Relaxed structures from a DFT study of Cu on Si's site at the C core of the basal 30° Shockley partial in SiC (P63mc)

They can include metastable forms and reference structures, such as a clean host or a free molecule. Learned potentials proposed many of the starting structures, and made any amorphous part.

The defect in the dipole's cell (C448CuSi447, charge -1, net moment 2 μB), relaxed in r2SCAN:
896
Lattice="19.1785 -20.1684 -0.681 18.2296 20.1684 0.7312 0 0 12.3107" pbc="T T T"
Si 17.133 0.308 0.035
Si 20.816 -2.199 0.136
C 15.389 -0.334 0.094
C 17.269 -17.957 0.191
Si 20.835 -17.332 0.193
C 20.886 -15.441 0.247
C 20.898 -5.353 0.244
Si 19.104 -4.728 0.233
C 19.053 -2.835 0.163
C 24.433 -2.799 0.186
Si 15.484 -2.22 0.201
Si 26.208 -2.137 0.197
Cu 11.916 0.341 0.19
C 15.551 -15.436 0.286
Si 19.113 -14.809 0.259
C 19.14 -12.914 0.291
C 24.498 -12.923 0.312
Si 15.584 -12.289 0.326
Si 20.925 -12.289 0.291
C 15.593 -10.406 0.327
C 20.932 -10.398 0.303
Si 17.369 -9.773 0.304
Si 22.714 -9.761 0.323
C 17.363 -7.882 0.288
C 22.706 -7.86 0.317
Si 15.583 -7.261 0.303
Si 20.918 -7.243 0.285
C 15.564 -5.38 0.278
Si 13.782 -4.755 0.32
Si 24.473 -4.695 0.279
C 13.743 -2.871 0.293
Si 10.278 -2.294 0.339
C 13.805 -12.906 0.366
C 10.257 -10.393 0.43
C 26.286 -10.399 0.383
Si 12.037 -9.775 0.379
Si 28.07 -9.767 0.448
C 12.034 -7.897 0.362
Si 10.255 -7.285 0.422
Si 26.285 -7.21 0.391
C 10.252 -5.418 0.427
C 26.281 -5.298 0.358
C 28.066 -7.853 0.475
Si 8.487 -4.779 0.5
Si 29.896 -4.699 0.542
C 8.497 -2.903 0.54
C 31.674 -5.35 0.595
C 29.94 -2.801 0.603
Si 5.004 -2.219 0.65
Si 8.686 0.271 0.577
C 3.222 -2.843 0.665
Si 31.754 -2.192 0.689
C 5.075 -0.325 0.747
C 31.88 -0.297 0.836
Si 3.328 0.314 0.776
Si 35.422 0.321 0.836
Si 30.142 0.344 0.91
C 3.424 2.204 0.87
Si 7.053 2.793 0.931
C 8.843 2.133 0.975
C 30.202 2.242 1.025
Si 33.739 2.845 0.961
C 7.085 4.693 0.99
Si 5.302 5.341 0.962
Si 7.109 7.865 1.038
Si 28.479 2.971 1.142
Si 10.695 5.295 1.109
Si 32.017 5.374 1.07
C 10.688 7.216 1.118
C 12.493 4.68 1.248
C 28.49 4.826 1.164
Si 26.709 5.42 1.241
C 26.708 7.297 1.233
Si 12.471 7.851 1.2
Si 28.487 7.904 1.174
C 12.464 9.755 1.212
Si 24.927 10.4 1.23
C 24.93 12.28 1.226
Si 12.473 12.923 1.246
C 24.998 2.252 1.316
Si 12.496 2.749 1.309
C 23.181 4.753 1.322
Si 16.071 5.344 1.322
Si 21.402 5.372 1.342
C 16.051 7.245 1.279
C 21.383 7.264 1.309
Si 17.825 7.874 1.302
Si 23.153 7.897 1.284
C 17.818 9.765 1.291
C 23.149 9.776 1.267
Si 14.248 10.388 1.259
Si 19.596 10.398 1.292
C 14.253 12.291 1.28
C 19.604 12.292 1.299
Si 17.828 12.914 1.307
Si 23.161 12.91 1.271
C 17.854 14.805 1.339
C 23.176 14.793 1.302
Si 16.082 15.438 1.338
Si 21.413 15.432 1.337
Si 25.072 0.353 1.437
C 14.328 2.176 1.416
C 19.704 2.215 1.427
Si 17.911 2.833 1.425
Si 23.221 2.864 1.372
C 17.863 4.724 1.356
C 16.133 17.334 1.399
Si 17.924 17.964 1.416
C 23.343 -0.297 1.527
Si 19.803 0.319 1.536
C 18.002 19.859 1.494
C 18.059 -0.324 1.578
Si 14.421 0.272 1.609
C 19.93 -17.959 1.718
Si 18.167 -17.329 1.738
C 16.394 -2.851 1.74
C 21.731 -2.822 1.697
Si 18.147 -2.211 1.691
Si 23.5 -2.181 1.69
C 18.214 -15.44 1.793
Si 16.446 -14.806 1.824
Si 21.792 -14.815 1.796
C 21.817 -12.915 1.828
Si 18.251 -12.291 1.835
Si 23.605 -12.293 1.849
C 18.26 -10.404 1.841
Si 20.039 -9.768 1.839
C 20.032 -7.873 1.826
Si 18.248 -7.253 1.819
C 18.227 -5.367 1.785
C 23.582 -5.334 1.82
Si 16.44 -4.741 1.799
Si 21.781 -4.717 1.777
C 27.207 -2.72 1.816
C 12.721 -0.445 1.827
C 16.471 -12.915 1.856
Si 12.923 -12.276 1.916
C 12.928 -10.401 1.91
C 23.609 -10.395 1.868
Si 14.703 -9.773 1.87
Si 25.393 -9.758 1.912
C 14.696 -7.886 1.852
C 25.387 -7.846 1.919
Si 12.914 -7.267 1.889
Si 23.597 -7.229 1.861
C 12.897 -5.387 1.878
Si 11.116 -4.758 1.95
Si 27.191 -4.654 1.903
Si 12.846 -2.256 1.851
Si 9.364 -9.775 1.978
C 9.363 -7.901 1.966
Si 7.592 -7.274 2.025
Si 28.966 -7.223 2.032
C 7.601 -5.401 2.048
C 11.071 -2.844 1.961
C 28.976 -5.317 2.05
Si 5.844 -4.747 2.106
Si 7.677 -2.253 2.115
Si 29.052 -2.159 2.144
Si 32.582 -4.722 2.158
C 5.882 -2.853 2.163
C 32.633 -2.825 2.227
Si 2.351 -2.208 2.215
C 7.838 -0.36 2.188
Si 34.432 -2.201 2.265
C 2.42 -0.313 2.291
Si 0.668 0.319 2.314
Si 6.036 0.29 2.273
Si 27.635 0.55 2.347
C 34.521 -0.306 2.364
Si 32.763 0.329 2.401
C 6.125 2.178 2.438
Si 4.346 2.82 2.426
C 29.274 -0.293 2.455
C 32.845 2.219 2.495
C 4.392 4.715 2.485
Si 9.787 2.72 2.605
Si 31.092 2.861 2.566
C 9.79 4.646 2.617
C 31.124 4.749 2.615
Si 8.002 5.309 2.553
C 8.006 7.224 2.58
Si 9.793 7.849 2.647
C 27.619 2.368 2.705
Si 29.369 5.418 2.695
C 29.376 7.294 2.705
C 9.786 9.758 2.676
Si 11.569 10.392 2.742
Si 25.851 2.918 2.825
C 25.827 4.791 2.798
Si 13.389 5.32 2.786
Si 24.053 5.397 2.845
C 13.374 7.229 2.754
C 18.72 7.254 2.847
C 24.042 7.282 2.821
Si 15.151 7.862 2.806
Si 20.492 7.883 2.845
Si 25.817 7.904 2.778
C 15.143 9.758 2.803
C 20.486 9.77 2.829
C 25.815 9.776 2.761
Si 16.924 10.393 2.827
Si 22.262 10.403 2.81
C 11.569 12.301 2.77
C 16.932 12.291 2.841
C 22.268 12.291 2.812
Si 15.153 12.914 2.829
Si 20.497 12.915 2.839
C 11.603 2.119 2.884
C 22.355 2.23 2.93
Si 15.226 2.812 2.939
C 15.187 4.708 2.861
C 20.526 4.735 2.892
Si 18.742 5.358 2.887
C 15.179 14.808 2.861
C 20.518 14.802 2.87
Si 18.751 15.436 2.887
C 18.796 17.33 2.945
C 26.055 -0.247 2.99
Si 22.444 0.335 3.047
C 17.034 2.203 2.973
Si 20.573 2.846 2.952
C 15.417 -0.342 3.146
C 20.7 -0.312 3.095
Si 17.148 0.305 3.095
C 19.052 -2.835 3.244
Si 20.813 -2.199 3.216
C 17.269 -17.957 3.268
Si 20.837 -17.333 3.269
C 20.887 -15.442 3.325
Si 19.113 -14.81 3.336
C 20.897 -5.354 3.324
Si 19.104 -4.729 3.312
C 24.449 -2.787 3.263
Si 15.492 -2.228 3.272
Si 26.236 -2.117 3.281
Si 11.811 0.226 3.304
C 15.552 -15.435 3.363
C 13.806 -12.906 3.443
C 19.14 -12.914 3.369
C 24.498 -12.922 3.389
Si 15.585 -12.289 3.402
Si 20.925 -12.29 3.368
C 15.593 -10.407 3.402
C 20.932 -10.398 3.38
Si 17.37 -9.774 3.381
Si 22.713 -9.763 3.401
C 12.034 -7.897 3.44
C 17.365 -7.884 3.364
C 22.706 -7.862 3.396
Si 15.586 -7.266 3.381
Si 20.918 -7.244 3.364
C 15.57 -5.388 3.354
C 26.283 -5.298 3.434
Si 13.789 -4.774 3.402
Si 24.479 -4.689 3.356
C 13.758 -2.905 3.368
C 10.256 -10.392 3.508
C 26.287 -10.401 3.459
Si 12.037 -9.776 3.455
Si 28.071 -9.767 3.525
Si 10.254 -7.287 3.491
Si 26.285 -7.21 3.468
C 10.249 -5.42 3.499
C 28.067 -7.854 3.552
Si 8.48 -4.789 3.588
Si 29.894 -4.7 3.625
C 8.477 -2.917 3.649
Si 10.237 -2.319 3.603
C 31.673 -5.35 3.673
C 3.223 -2.843 3.736
C 29.936 -2.803 3.693
Si 5.005 -2.219 3.718
Si 31.749 -2.187 3.774
C 5.085 -0.325 3.788
Si 3.333 0.312 3.831
Si 8.605 0.262 3.838
C 31.86 -0.293 3.932
Si 35.423 0.321 3.914
C 3.427 2.203 3.944
Si 30.102 0.352 4.005
Si 7.04 2.802 4.016
Si 33.739 2.845 4.038
Si 5.301 5.343 4.039
C 8.813 2.139 4.077
C 30.204 2.24 4.109
C 7.081 4.697 4.07
Si 32.018 5.374 4.147
Si 7.111 7.861 4.114
C 10.223 -0.513 4.173
Si 28.474 2.927 4.229
C 28.485 4.802 4.246
Si 10.699 5.293 4.186
C 10.689 7.212 4.194
C 12.501 4.684 4.319
Si 26.711 5.415 4.319
C 26.709 7.294 4.311
Si 12.472 7.85 4.276
Si 28.486 7.906 4.252
C 12.464 9.754 4.289
C 23.15 9.776 4.344
Si 14.248 10.388 4.336
Si 24.927 10.401 4.306
C 24.93 12.282 4.302
Si 12.472 12.923 4.323
Si 23.161 12.911 4.346
C 24.998 2.262 4.39
Si 12.531 2.785 4.408
Si 23.222 2.866 4.447
C 17.862 4.723 4.434
C 23.181 4.754 4.399
Si 16.071 5.342 4.399
Si 21.402 5.372 4.418
C 16.051 7.243 4.357
C 21.383 7.265 4.386
Si 17.825 7.873 4.379
Si 23.153 7.897 4.362
C 17.817 9.764 4.368
Si 19.596 10.398 4.369
C 14.253 12.291 4.358
C 19.604 12.292 4.377
Si 17.828 12.914 4.385
C 17.854 14.805 4.416
C 23.176 14.793 4.374
Si 16.083 15.438 4.415
Si 21.413 15.433 4.412
Si 25.112 0.37 4.498
C 14.354 2.185 4.491
C 19.703 2.215 4.506
Si 17.909 2.831 4.502
C 16.134 17.333 4.476
Si 17.924 17.964 4.494
C 23.364 -0.288 4.588
Si 19.797 0.319 4.617
C 18.003 19.859 4.573
C 18.048 -0.321 4.662
Si 14.537 0.288 4.668
C 19.933 -17.96 4.795
Si 18.167 -17.33 4.815
C 16.39 -2.848 4.823
C 21.735 -2.82 4.772
Si 18.144 -2.209 4.771
Si 23.505 -2.173 4.763
C 12.852 -0.375 4.787
C 18.215 -15.441 4.87
Si 16.446 -14.806 4.902
Si 21.789 -14.811 4.874
C 16.47 -12.914 4.934
C 21.816 -12.913 4.906
Si 18.251 -12.291 4.913
Si 23.606 -12.293 4.927
C 18.26 -10.404 4.919
C 23.609 -10.395 4.946
Si 14.708 -9.779 4.948
Si 20.038 -9.768 4.917
C 14.707 -7.899 4.93
C 20.031 -7.873 4.904
Si 18.247 -7.253 4.897
Si 23.598 -7.229 4.937
C 18.225 -5.367 4.863
C 23.584 -5.334 4.894
Si 16.438 -4.74 4.878
Si 21.784 -4.716 4.854
C 27.198 -2.73 4.897
Si 12.881 -2.268 4.898
Si 12.924 -12.275 4.993
C 12.929 -10.4 4.988
Si 25.394 -9.759 4.989
C 9.365 -7.893 5.045
C 25.388 -7.846 4.996
Si 12.93 -7.291 4.969
C 12.928 -5.431 4.958
Si 11.157 -4.84 5.025
Si 27.189 -4.657 4.982
C 11.171 -3.013 5.03
Si 9.366 -9.771 5.056
Si 7.59 -7.277 5.104
Si 28.965 -7.225 5.11
C 7.591 -5.406 5.129
C 28.974 -5.32 5.129
Si 5.832 -4.754 5.185
Si 32.584 -4.724 5.235
C 5.845 -2.869 5.243
Si 7.607 -2.25 5.2
Si 29.023 -2.148 5.223
C 32.638 -2.828 5.302
Si 2.357 -2.208 5.292
Si 34.435 -2.201 5.342
C 7.616 -0.357 5.292
C 2.438 -0.313 5.367
C 34.527 -0.307 5.439
Si 0.676 0.317 5.391
Si 5.932 0.304 5.365
C 29.162 -0.262 5.515
Si 32.774 0.33 5.47
C 6.1 2.19 5.519
Si 4.335 2.832 5.506
C 32.848 2.22 5.573
Si 31.096 2.863 5.64
C 4.387 4.722 5.562
Si 8.003 5.31 5.631
Si 9.801 2.738 5.678
C 9.795 4.654 5.694
C 31.126 4.75 5.692
C 8.007 7.224 5.659
Si 9.793 7.849 5.725
C 27.59 2.372 5.779
Si 29.371 5.42 5.764
C 13.373 7.229 5.832
C 29.377 7.295 5.779
C 9.786 9.757 5.753
C 25.816 9.778 5.838
Si 11.569 10.393 5.819
C 11.569 12.302 5.847
C 10.244 -0.518 5.907
C 11.635 2.153 5.946
Si 25.836 2.928 5.9
C 15.187 4.711 5.942
C 25.821 4.797 5.878
Si 13.389 5.321 5.869
Si 24.049 5.4 5.923
C 18.721 7.254 5.925
C 24.041 7.284 5.899
Si 15.152 7.862 5.883
Si 20.492 7.884 5.922
Si 25.817 7.904 5.855
C 15.143 9.758 5.881
C 20.486 9.77 5.907
Si 16.925 10.392 5.904
Si 22.263 10.403 5.887
C 16.932 12.29 5.919
C 22.27 12.292 5.89
Si 15.153 12.914 5.906
Si 20.497 12.916 5.917
C 15.18 14.807 5.938
C 20.52 14.803 5.947
C 25.948 -0.284 6.047
C 22.36 2.23 6.007
Si 15.229 2.817 6.026
Si 20.576 2.846 6.029
C 20.527 4.736 5.969
Si 18.743 5.358 5.964
Si 18.752 15.437 5.965
C 18.799 17.331 6.022
Si 22.457 0.335 6.115
Si 27.59 0.554 6.142
C 17.034 2.204 6.056
C 20.711 -0.311 6.168
Si 11.87 0.261 6.216
Si 17.144 0.309 6.191
C 17.269 -17.958 6.346
Si 20.835 -17.332 6.348
C 19.055 -2.835 6.32
C 24.433 -2.799 6.342
Si 20.818 -2.199 6.292
C 15.399 -0.333 6.252
C 15.551 -15.436 6.441
C 20.885 -15.442 6.402
Si 19.113 -14.809 6.414
C 19.14 -12.914 6.446
Si 20.925 -12.289 6.446
C 17.363 -7.881 6.443
Si 20.919 -7.243 6.441
C 15.564 -5.379 6.435
C 20.898 -5.353 6.4
Si 19.105 -4.729 6.389
Si 24.473 -4.695 6.434
C 13.745 -2.868 6.45
Si 15.492 -2.22 6.359
Si 26.208 -2.136 6.352
C 13.805 -12.906 6.521
C 24.5 -12.925 6.467
Si 15.584 -12.289 6.482
C 15.593 -10.406 6.483
C 20.932 -10.398 6.458
C 26.287 -10.401 6.537
Si 12.036 -9.777 6.536
Si 17.369 -9.773 6.46
Si 22.714 -9.762 6.478
C 12.033 -7.898 6.519
C 22.707 -7.86 6.473
Si 15.582 -7.262 6.459
Si 26.285 -7.21 6.546
C 26.281 -5.298 6.514
Si 13.782 -4.757 6.479
Si 10.254 -2.318 6.5
C 10.256 -10.393 6.586
Si 28.07 -9.767 6.602
C 28.066 -7.853 6.63
Si 10.254 -7.286 6.578
C 10.25 -5.416 6.584
Si 8.482 -4.783 6.655
Si 29.896 -4.698 6.698
C 8.488 -2.907 6.694
Si 8.668 0.248 6.745
C 31.674 -5.35 6.75
C 3.221 -2.844 6.821
C 29.94 -2.801 6.758
Si 5.001 -2.22 6.806
Si 31.754 -2.192 6.844
C 5.073 -0.326 6.901
Si 3.326 0.313 6.93
C 31.88 -0.297 6.991
Si 35.422 0.321 6.992
C 3.423 2.204 7.024
Si 30.142 0.344 7.065
C 8.844 2.117 7.135
Si 7.051 2.788 7.087
Si 33.739 2.845 7.116
C 7.088 4.688 7.146
Si 5.303 5.339 7.116
C 30.202 2.242 7.181
Si 32.017 5.374 7.226
Si 7.111 7.862 7.192
Si 28.479 2.971 7.298
C 28.49 4.826 7.319
Si 10.697 5.298 7.27
C 10.689 7.216 7.273
Si 28.487 7.904 7.33
C 12.496 4.687 7.403
Si 26.709 5.42 7.397
C 16.052 7.246 7.434
C 26.707 7.297 7.388
Si 12.472 7.855 7.353
Si 23.153 7.897 7.44
C 12.464 9.757 7.366
C 17.818 9.765 7.446
C 23.149 9.776 7.422
Si 14.248 10.389 7.414
Si 19.596 10.399 7.447
Si 24.927 10.4 7.385
C 14.254 12.292 7.435
C 24.929 12.28 7.381
Si 12.473 12.923 7.401
Si 23.16 12.91 7.427
C 24.998 2.253 7.471
Si 12.519 2.784 7.501
Si 23.221 2.865 7.527
C 17.865 4.726 7.511
C 23.181 4.753 7.477
Si 16.074 5.347 7.478
Si 21.402 5.372 7.497
C 21.383 7.264 7.464
Si 17.827 7.874 7.457
C 19.604 12.293 7.455
Si 17.828 12.915 7.462
C 17.854 14.805 7.494
C 23.175 14.792 7.457
Si 16.082 15.438 7.493
Si 21.412 15.432 7.492
Si 25.073 0.353 7.593
C 14.338 2.19 7.574
C 19.706 2.216 7.583
Si 17.913 2.835 7.581
C 16.133 17.334 7.554
Si 17.924 17.964 7.571
C 18.003 19.859 7.649
C 18.063 -0.322 7.734
C 23.343 -0.297 7.683
Si 19.806 0.32 7.692
Si 18.15 -2.21 7.847
Si 23.501 -2.181 7.846
Si 14.444 0.296 7.763
C 19.93 -17.959 7.873
Si 18.167 -17.329 7.893
C 18.214 -15.44 7.948
C 18.227 -5.366 7.94
Si 21.782 -4.717 7.933
C 16.396 -2.847 7.897
C 21.732 -2.822 7.854
C 12.655 -0.347 7.859
Si 16.446 -14.806 7.979
Si 21.792 -14.814 7.95
C 16.471 -12.914 8.011
C 21.817 -12.915 7.983
Si 18.251 -12.29 7.99
Si 23.605 -12.292 8.004
C 18.26 -10.403 7.997
C 23.609 -10.394 8.023
Si 14.702 -9.772 8.025
Si 20.038 -9.767 7.994
C 14.695 -7.884 8.007
C 20.031 -7.872 7.981
Si 12.913 -7.267 8.045
Si 18.247 -7.252 7.975
Si 23.597 -7.229 8.016
C 12.895 -5.384 8.032
C 23.582 -5.333 7.976
Si 16.441 -4.738 7.955
C 27.207 -2.72 7.972
Si 12.829 -2.227 7.98
Si 12.924 -12.276 8.071
C 12.928 -10.401 8.065
Si 9.364 -9.774 8.133
Si 25.393 -9.757 8.066
C 9.362 -7.9 8.122
C 25.388 -7.845 8.074
Si 11.116 -4.756 8.107
Si 27.191 -4.654 8.059
C 11.069 -2.834 8.114
Si 7.591 -7.274 8.181
Si 28.966 -7.223 8.187
C 7.599 -5.401 8.204
C 28.976 -5.317 8.205
Si 5.841 -4.748 8.262
Si 32.582 -4.722 8.314
C 5.877 -2.855 8.319
Si 7.669 -2.256 8.275
Si 29.052 -2.159 8.299
C 7.822 -0.365 8.346
C 32.633 -2.825 8.382
Si 2.35 -2.208 8.371
Si 34.433 -2.201 8.421
C 2.419 -0.313 8.447
Si 6.027 0.289 8.43
C 34.521 -0.306 8.52
Si 0.668 0.319 8.47
Si 27.635 0.55 8.503
C 29.274 -0.293 8.61
Si 32.763 0.329 8.557
C 6.12 2.178 8.593
Si 4.343 2.821 8.58
C 4.391 4.715 8.639
C 32.845 2.219 8.651
Si 31.092 2.861 8.722
Si 8 5.312 8.71
C 8.005 7.227 8.736
Si 9.78 2.73 8.767
C 9.787 4.653 8.772
C 31.124 4.749 8.77
Si 9.792 7.853 8.803
C 9.786 9.76 8.83
C 27.619 2.369 8.861
Si 13.394 5.339 8.941
Si 29.369 5.418 8.851
C 13.376 7.241 8.905
C 29.376 7.294 8.861
Si 25.817 7.904 8.934
C 25.815 9.777 8.916
Si 11.569 10.393 8.897
C 11.569 12.302 8.925
C 11.6 2.142 9.035
Si 25.851 2.918 8.981
C 15.189 4.716 9.016
C 20.526 4.736 9.048
C 25.827 4.791 8.954
Si 18.742 5.359 9.043
Si 24.053 5.397 9
C 18.72 7.255 9.003
C 24.042 7.282 8.977
Si 15.154 7.867 8.96
Si 20.492 7.884 9
C 15.145 9.762 8.959
C 20.486 9.77 8.984
Si 16.926 10.394 8.982
Si 22.262 10.403 8.966
C 16.933 12.292 8.996
C 22.268 12.291 8.968
Si 15.153 12.915 8.984
Si 20.497 12.915 8.995
C 15.179 14.808 9.016
C 20.518 14.802 9.026
Si 18.751 15.436 9.043
C 26.055 -0.247 9.146
C 17.036 2.207 9.129
C 22.356 2.23 9.086
Si 15.23 2.822 9.105
Si 20.573 2.847 9.108
C 18.796 17.33 9.1
Si 17.147 0.311 9.247
Si 22.445 0.335 9.203
C 15.407 -0.332 9.291
C 20.7 -0.311 9.251
C 17.269 -17.957 9.423
Si 20.836 -17.333 9.424
C 19.052 -2.834 9.4
C 24.449 -2.786 9.418
Si 15.487 -2.219 9.424
Si 20.814 -2.198 9.372
Si 26.236 -2.117 9.436
C 15.552 -15.435 9.518
C 20.886 -15.442 9.48
Si 19.113 -14.809 9.492
C 19.14 -12.914 9.524
C 24.496 -12.92 9.544
Si 20.925 -12.289 9.523
C 20.932 -10.398 9.536
Si 17.369 -9.772 9.536
C 17.363 -7.881 9.519
Si 15.582 -7.261 9.536
Si 20.918 -7.244 9.519
C 15.564 -5.379 9.508
C 20.897 -5.354 9.479
Si 13.783 -4.755 9.549
Si 19.104 -4.728 9.468
Si 24.479 -4.689 9.511
C 13.744 -2.871 9.502
Si 11.785 0.264 9.48
C 13.806 -12.906 9.599
Si 15.585 -12.289 9.558
C 15.593 -10.406 9.558
C 26.286 -10.398 9.614
Si 12.037 -9.775 9.611
Si 22.713 -9.762 9.556
C 12.033 -7.896 9.595
C 22.706 -7.861 9.551
Si 10.254 -7.285 9.646
Si 26.285 -7.21 9.623
C 26.283 -5.298 9.589
C 10.256 -10.391 9.664
Si 28.07 -9.766 9.68
C 28.067 -7.853 9.707
C 10.249 -5.418 9.654
Si 8.48 -4.787 9.744
C 31.673 -5.35 9.829
Si 29.894 -4.7 9.78
C 8.476 -2.916 9.804
C 29.936 -2.803 9.848
Si 10.235 -2.309 9.76
C 3.222 -2.843 9.893
Si 5.004 -2.219 9.876
Si 31.749 -2.187 9.929
C 5.082 -0.325 9.945
Si 3.33 0.313 9.988
Si 8.594 0.269 9.99
C 31.86 -0.293 10.088
Si 35.424 0.321 10.07
C 3.425 2.203 10.1
Si 30.102 0.352 10.16
C 8.801 2.148 10.227
Si 7.034 2.807 10.17
Si 33.739 2.845 10.193
C 7.076 4.702 10.224
Si 5.298 5.346 10.194
C 10.21 -0.505 10.327
C 30.204 2.24 10.265
Si 10.696 5.307 10.344
Si 32.018 5.374 10.303
C 10.688 7.223 10.348
Si 7.108 7.866 10.269
Si 28.474 2.927 10.385
C 28.485 4.802 10.401
Si 12.473 7.853 10.432
Si 28.486 7.906 10.408
C 12.465 9.757 10.445
C 24.998 2.262 10.545
C 12.504 4.716 10.46
Si 26.711 5.415 10.475
C 16.05 7.245 10.512
C 21.383 7.265 10.541
C 26.709 7.294 10.466
Si 17.825 7.874 10.535
Si 23.153 7.897 10.517
C 17.818 9.765 10.524
C 23.15 9.777 10.499
Si 14.249 10.39 10.492
Si 19.596 10.398 10.525
Si 24.927 10.401 10.462
C 14.254 12.292 10.513
C 19.604 12.292 10.533
C 24.93 12.282 10.458
Si 12.473 12.923 10.479
Si 17.828 12.915 10.541
Si 23.16 12.911 10.502
C 23.176 14.793 10.531
C 14.346 2.198 10.645
Si 12.516 2.819 10.566
Si 23.222 2.866 10.602
C 17.862 4.725 10.59
C 23.181 4.754 10.555
Si 16.07 5.345 10.557
Si 21.402 5.372 10.574
C 17.854 14.805 10.572
Si 16.083 15.438 10.571
Si 21.413 15.433 10.568
C 16.134 17.333 10.632
Si 17.924 17.964 10.649
C 23.364 -0.288 10.743
Si 25.112 0.37 10.653
C 19.702 2.215 10.662
Si 17.908 2.833 10.661
C 18.003 19.859 10.728
C 12.862 -0.395 10.84
C 18.041 -0.32 10.815
Si 14.52 0.303 10.828
Si 19.793 0.319 10.772
C 21.735 -2.82 10.928
Si 18.14 -2.208 10.925
Si 23.505 -2.173 10.918
C 19.933 -17.96 10.951
Si 18.168 -17.33 10.971
C 18.215 -15.44 11.026
Si 21.789 -14.81 11.029
C 18.223 -5.365 11.018
C 23.583 -5.334 11.05
Si 16.435 -4.737 11.033
Si 21.784 -4.715 11.009
C 16.384 -2.845 10.974
Si 16.446 -14.806 11.057
C 16.47 -12.914 11.089
C 21.815 -12.912 11.061
Si 12.924 -12.275 11.148
Si 18.251 -12.29 11.068
Si 23.605 -12.292 11.083
C 12.929 -10.399 11.143
C 18.259 -10.403 11.074
C 23.609 -10.394 11.101
Si 14.707 -9.778 11.103
Si 20.038 -9.768 11.072
Si 25.393 -9.757 11.145
C 14.706 -7.897 11.084
C 20.03 -7.872 11.059
Si 12.93 -7.286 11.122
Si 18.246 -7.252 11.053
Si 23.598 -7.229 11.092
C 12.929 -5.423 11.108
Si 27.189 -4.657 11.137
C 27.198 -2.73 11.053
Si 12.867 -2.243 11.062
Si 9.366 -9.77 11.211
C 9.366 -7.893 11.2
C 25.388 -7.845 11.152
Si 11.157 -4.834 11.18
C 11.171 -3.011 11.179
Si 7.59 -7.275 11.26
Si 28.965 -7.225 11.265
C 7.593 -5.404 11.285
C 28.974 -5.32 11.284
Si 5.834 -4.752 11.341
Si 32.584 -4.724 11.39
C 5.849 -2.867 11.399
Si 2.357 -2.208 11.448
Si 7.613 -2.245 11.359
Si 29.023 -2.148 11.378
C 7.613 -0.353 11.446
C 32.637 -2.828 11.458
Si 34.435 -2.201 11.497
C 2.438 -0.312 11.524
Si 0.676 0.318 11.547
Si 5.931 0.308 11.522
C 34.527 -0.306 11.595
Si 32.774 0.33 11.626
C 29.162 -0.262 11.671
C 6.098 2.194 11.674
C 32.848 2.22 11.728
Si 4.334 2.834 11.661
C 4.385 4.724 11.718
Si 9.8 2.766 11.822
Si 31.096 2.863 11.796
C 9.775 4.683 11.845
C 31.126 4.75 11.847
Si 7.996 5.324 11.785
C 8 7.235 11.814
C 27.59 2.372 11.934
Si 29.371 5.42 11.92
C 29.377 7.295 11.935
Si 9.791 7.851 11.881
C 9.786 9.76 11.909
C 10.207 -0.526 11.991
C 11.588 2.267 12.042
C 25.821 4.798 12.033
Si 13.385 5.323 12.026
C 13.372 7.232 11.988
Si 15.151 7.863 12.04
Si 25.817 7.905 12.01
C 15.143 9.759 12.037
C 25.816 9.779 11.993
Si 11.569 10.393 11.975
Si 22.263 10.403 12.043
C 11.569 12.302 12.003
C 22.269 12.292 12.045
Si 25.836 2.928 12.055
C 15.185 4.711 12.099
C 20.527 4.735 12.125
Si 18.742 5.358 12.12
Si 24.049 5.4 12.078
C 18.72 7.255 12.081
C 24.041 7.284 12.054
Si 20.492 7.884 12.078
C 20.486 9.771 12.062
Si 16.925 10.393 12.06
C 16.932 12.291 12.074
Si 15.153 12.914 12.062
Si 20.497 12.916 12.072
C 15.18 14.807 12.094
C 20.52 14.803 12.103
Si 18.752 15.437 12.12
C 25.948 -0.284 12.202
C 17.03 2.205 12.211
C 22.359 2.23 12.163
Si 15.22 2.815 12.184
Si 20.575 2.846 12.185
C 18.799 17.332 12.178
C 20.708 -0.311 12.323
Si 22.455 0.335 12.27
Si 27.59 0.554 12.297
